Relaxed structures from a DFT study of the reaction SiH4(g) + NH2* → NH(SiH3)* + H2(g) (exchange with a surface group; the molecule's Si atom gives one of its own H atoms to the leaving group, and takes the surface's) at a surface Al atom on otherwise H-covered AlN(0001)

They can include metastable forms and reference structures, such as a clean host or a free molecule. Learned potentials proposed many of the starting structures, and made any amorphous part.

A slab (Al48B3F9H21N49Si), relaxed in r2SCAN+rVV10 with the first 45 atoms held:
131
Lattice="10.7519 0 0 -5.3759 9.3114 0 0 0 27.5" pbc="T T F"
F 3.006 1.156 6
F 8.248 2.026 6
F -0.502 3.026 6
F -2.37 4.259 6
F 2.872 5.129 6
F 4.874 6.13 6
F 3.006 7.363 6
F -2.504 8.233 6
F -0.502 9.234 6
B 3.584 0 6.457
B -1.792 3.104 6.457
B 3.584 6.208 6.457
H 8.96 0 6.987
H 0.896 1.552 6.987
H 6.272 1.552 6.987
H 3.584 3.104 6.987
H 0.896 4.656 6.987
H 6.272 4.656 6.987
H -1.792 6.208 6.987
H -4.48 7.76 6.987
H 0.896 7.76 6.987
N 3.584 0 7.997
N 8.96 0 7.997
N 0.896 1.552 7.997
N 6.272 1.552 7.997
N -1.792 3.104 7.997
N 3.584 3.104 7.997
N 0.896 4.656 7.997
N 6.272 4.656 7.997
N -1.792 6.208 7.997
N 3.584 6.208 7.997
N -4.48 7.76 7.997
N 0.896 7.76 7.997
Al 1.792 0 8.585
Al 7.168 0 8.585
Al -0.896 1.552 8.585
Al 4.48 1.552 8.585
Al 1.792 3.104 8.585
Al 7.168 3.104 8.585
Al -0.896 4.656 8.585
Al 4.48 4.656 8.585
Al -3.584 6.208 8.585
Al 1.792 6.208 8.585
Al -0.896 7.76 8.585
Al 4.48 7.76 8.585
N 7.168 -0.001 10.463
N 9.858 1.546 10.474
N 4.481 1.556 10.475
N 1.792 3.104 10.461
N 7.163 3.101 10.475
N -0.894 4.659 10.474
N 4.483 4.651 10.469
N -3.585 6.209 10.458
N 1.785 6.208 10.467
N -0.892 7.758 10.476
N 4.482 7.766 10.467
N -3.586 9.31 10.476
Al 3.586 0.002 11.093
Al 6.27 1.549 11.092
Al 0.896 1.552 11.087
Al -1.791 3.102 11.085
Al 3.585 3.106 11.091
Al 0.899 4.659 11.09
Al 6.271 4.656 11.086
Al -1.793 6.21 11.084
Al 3.582 6.209 11.079
Al 0.9 7.757 11.096
Al 6.267 7.759 11.09
Al 3.584 9.308 11.094
N 3.587 0.004 13.011
N 6.267 1.546 12.968
N 0.897 1.552 12.96
N 3.582 3.109 12.965
N 8.961 3.099 12.995
N 0.902 4.658 12.963
N 6.273 4.66 12.957
N -1.794 6.212 12.954
N 3.582 6.21 12.968
N 0.904 7.756 12.971
N 6.265 7.756 12.962
N 3.581 9.306 12.97
Al 9.87 1.523 13.575
Al 4.49 1.585 13.59
Al 1.79 3.106 13.601
Al 7.14 3.103 13.565
Al -0.882 4.681 13.561
Al 4.484 4.659 13.577
Al -3.584 6.211 13.6
Al 1.792 6.204 13.604
Al -0.876 7.734 13.577
Al 4.479 7.759 13.599
Al -3.615 9.306 13.571
Al 1.792 9.308 13.618
N -0.901 4.669 15.445
N 4.495 4.659 15.447
N 7.164 0.001 15.474
N -0.885 1.542 15.475
N 4.471 1.579 15.506
N 1.788 3.101 15.455
N 7.16 3.096 15.455
N -3.579 6.212 15.452
N 1.794 6.197 15.491
N -0.888 7.752 15.471
N 4.477 7.757 15.481
N -3.598 9.307 15.464
Al -1.79 3.106 15.728
Al -1.795 9.31 15.738
Al 3.591 6.198 15.974
Al 0.912 1.566 16.149
Al 3.564 3.155 16.134
Al 6.288 4.671 16.119
Al 6.287 1.538 16.182
Al 0.89 4.638 16.155
Al -1.813 6.207 16.163
Al 6.273 7.737 16.161
Al 0.911 7.766 16.174
Al 3.567 9.302 16.171
H 0.995 1.566 17.738
H 0.734 4.624 17.73
H 6.273 4.643 17.699
H 3.659 6.126 17.743
H -1.806 6.201 17.743
H -4.465 7.749 17.745
H 8.97 0.008 17.754
H 6.291 1.571 17.763
H 0.897 7.763 17.757
N 3.422 3.475 17.93
H 2.638 2.962 18.332
Si 3.637 4.918 18.785
H 4.91 5.183 19.471
H 2.473 5.288 19.615
